Monoclinic LiCu2VSeS3 from first principles

This crystal was built from AgCu2VSe4 (P-42m; itself a constructed crystal) by replacing Ag by Li, then replacing 75% of the Se by S in an ordered pattern.

How was it computed?
Our DFT code relaxed the cell in HSE06, with our DFT code's soft PAW datasets, plane waves to 420 eV, Gaussian smearing of 0.02 eV, and energies, forces and stresses corrected to twice the k-points along each axis by r2SCAN's change. A copy was also relaxed with r2SCAN (our DFT code).

Computing times, on virtual CPUs of a shared AMD EPYC server
Method | k-points | One run
HSE06 (our DFT code) | 3×3×3 | 73 s on 1 CPU
r2SCAN (our DFT code) | 5×5×4 | 72 s on 1 CPU
mBJ (VASP) | 5×5×4 | not given
DD-r2SCANH (VASP) | 3×3×2 | not given
One run is the wall time to compute the 8-atom cell from scratch, at fixed geometry with those k-points, plus any analysis of its bands, orbitals and charges, which differs between methods. One run of DD-r2SCANH (VASP) leaves out the run for its permittivity. Semilocal runs correct the energies, forces and stresses of HSE06 (our DFT code) for a coarse k-mesh, and a single run's time leaves them out.

The formation energy's elemental references include the S8 molecule. The HSE06 k-mesh is coarse, which can put its gap about 0.05 eV off.

Where are the atoms?
The crystal is monoclinic (Cm). Its primitive cell in JSON:
{"lattice_angstrom": [[5.4761, -0.0555, -0.068], [-0.0555, 5.4761, -0.068], [-0.0761, -0.0761, 6.0536]], "species": ["V", "Cu", "Cu", "S", "S", "S", "Se", "Li"], "fractional": [[0.0005, 0.0005, 0.501], [0.4973, 0.0038, 0.5047], [0.0038, 0.4973, 0.5047], [0.2269, 0.2269, 0.2973], [0.2284, 0.7815, 0.7123], [0.7815, 0.2284, 0.7123], [0.755, 0.755, 0.271], [0.0067, 0.0067, 0.9966]]}

What does the calculation predict?
Property | Method and value
Band gap (eV) | HSE06 gives 1.87, r2SCAN gives 1.04
Formation energy (eV/atom) | HSE06 gives −0.872, r2SCAN gives −0.884
Volume per atom (Å³) | HSE06 gives 22.68, r2SCAN gives 21.91

In HSE06 the gap is indirect. LDA in our DFT code disagrees on the volume per atom, giving 20.09 Å³. The hybrid DD-r2SCANH in the program VASP disagrees on the band gap, giving 2.40 eV.

What is known of its stability?
At 0 K, HSE06 finds no imaginary vibration at the zone centre.